Relaxed structures: Si0.1875Ge0.8125/Ge on Si0.5Ge0.5(110)

Each layer is strained to the substrate's lattice, and an alloy is one quasirandom cell.

A superlattice of the two layers (Ge116Si12), relaxed in r2SCAN:
128
Lattice="7.8362 0 0 0 11.082 0 0 0 32.0748" pbc="T T T"
Ge 0.006 0.023 0.996
Ge 3.912 0.02 0.982
Ge 1.959 4.172 1.019
Ge 5.877 4.198 0.992
Si 0.006 5.543 0.99
Si 3.912 5.545 1.005
Ge 1.958 9.688 0.985
Ge 5.877 9.703 0.988
Ge 0.027 1.409 2.998
Ge 3.89 1.41 2.975
Si 1.96 2.794 2.982
Ge 5.875 2.796 2.988
Ge 3.921 6.896 2.981
Ge 7.833 6.896 2.957
Ge 1.957 8.312 2.986
Ge 5.879 8.315 2.978
Ge 3.918 0.021 4.976
Ge 7.835 0.036 5.022
Ge 1.961 4.128 4.961
Ge 5.877 4.126 5.023
Ge 0 5.537 4.978
Ge 3.919 5.551 5.023
Ge 1.958 9.689 4.996
Ge 5.877 9.686 4.984
Ge 3.944 1.41 6.975
Si 7.811 1.409 6.984
Ge 1.932 2.769 6.98
Si 5.903 2.768 6.987
Ge 0.005 6.894 6.998
Si 3.914 6.894 7.005
Ge 1.987 8.286 6.984
Ge 5.85 8.284 6.982
Ge 7.835 0.039 8.939
Ge 5.878 4.175 8.932
Si 3.918 5.55 8.934
Ge 3.918 0.023 8.966
Ge 1.96 4.175 8.981
Si 0 5.534 8.959
Ge 1.958 9.699 8.956
Ge 5.877 9.699 8.961
Si 1.962 2.8 10.946
Ge 3.923 6.891 10.924
Ge 7.831 6.889 10.923
Ge 5.881 8.312 10.949
Ge 0.026 1.414 10.955
Ge 3.891 1.415 10.955
Ge 5.874 2.802 10.954
Ge 1.955 8.31 10.951
Ge 3.917 0.021 12.949
Ge 1.961 4.124 12.931
Ge 0.001 5.535 12.946
Ge 5.877 9.693 12.948
Ge 0 0.036 12.977
Ge 5.877 4.127 12.994
Ge 3.918 5.552 12.973
Ge 1.958 9.689 12.961
Si 7.81 1.393 14.949
Ge 1.931 2.751 14.944
Ge 0.003 6.916 14.945
Si 3.916 6.915 14.938
Ge 5.849 8.297 14.944
Ge 3.945 1.394 14.958
Si 5.904 2.751 14.952
Ge 1.988 8.299 14.955
Ge 7.83 0.027 16.913
Ge 1.96 4.144 16.941
Ge 5.877 4.119 16.915
Ge 3.925 5.555 16.905
Ge 1.958 9.695 16.945
Ge 5.878 9.68 16.949
Ge 3.924 0.012 16.959
Ge 7.831 5.541 16.95
Ge 7.835 1.372 18.949
Ge 3.92 6.909 18.94
Ge 3.919 1.373 18.972
Ge 1.961 2.782 18.96
Ge 5.876 2.783 18.954
Ge 7.834 6.909 18.963
Ge 1.957 8.322 18.956
Ge 5.879 8.321 18.965
Ge 0.001 0.009 20.97
Ge 3.918 0.008 20.984
Ge 1.959 4.142 20.978
Ge 5.877 4.145 20.972
Ge 0.001 5.552 20.982
Ge 3.917 5.553 20.968
Ge 1.959 9.679 20.978
Ge 5.877 9.682 20.981
Ge 0 1.372 22.989
Ge 3.918 1.372 22.997
Ge 1.959 2.781 22.996
Ge 5.877 2.782 22.99
Ge 0 6.911 23
Ge 3.918 6.911 22.992
Ge 1.959 8.32 22.996
Ge 5.877 8.32 22.998
Ge 0 0.01 25.008
Ge 3.918 0.01 25.012
Ge 1.959 4.14 25.016
Ge 5.877 4.141 25.01
Ge 0 5.55 25.019
Ge 3.918 5.551 25.015
Ge 1.959 9.684 25.011
Ge 5.877 9.684 25.013
Ge 0 1.367 27.03
Ge 3.918 1.368 27.03
Ge 1.959 2.777 27.033
Ge 5.877 2.777 27.027
Ge 0 6.916 27.035
Ge 3.918 6.916 27.035
Ge 1.959 8.325 27.029
Ge 5.877 8.324 27.031
Ge 3.919 0.008 29.049
Ge 1.959 4.148 29.046
Ge 5.877 4.145 29.04
Ge 7.835 0.009 29.053
Ge 3.919 5.554 29.056
Ge 7.835 5.554 29.052
Ge 1.959 9.679 29.051
Ge 5.877 9.675 29.056
Ge 0.001 1.39 31.061
Ge 3.917 1.389 31.053
Ge 1.96 2.8 31.07
Ge 5.876 2.799 31.065
Ge 0.002 6.889 31.091
Ge 3.916 6.89 31.099
Ge 1.958 8.307 31.062
Ge 5.877 8.306 31.072
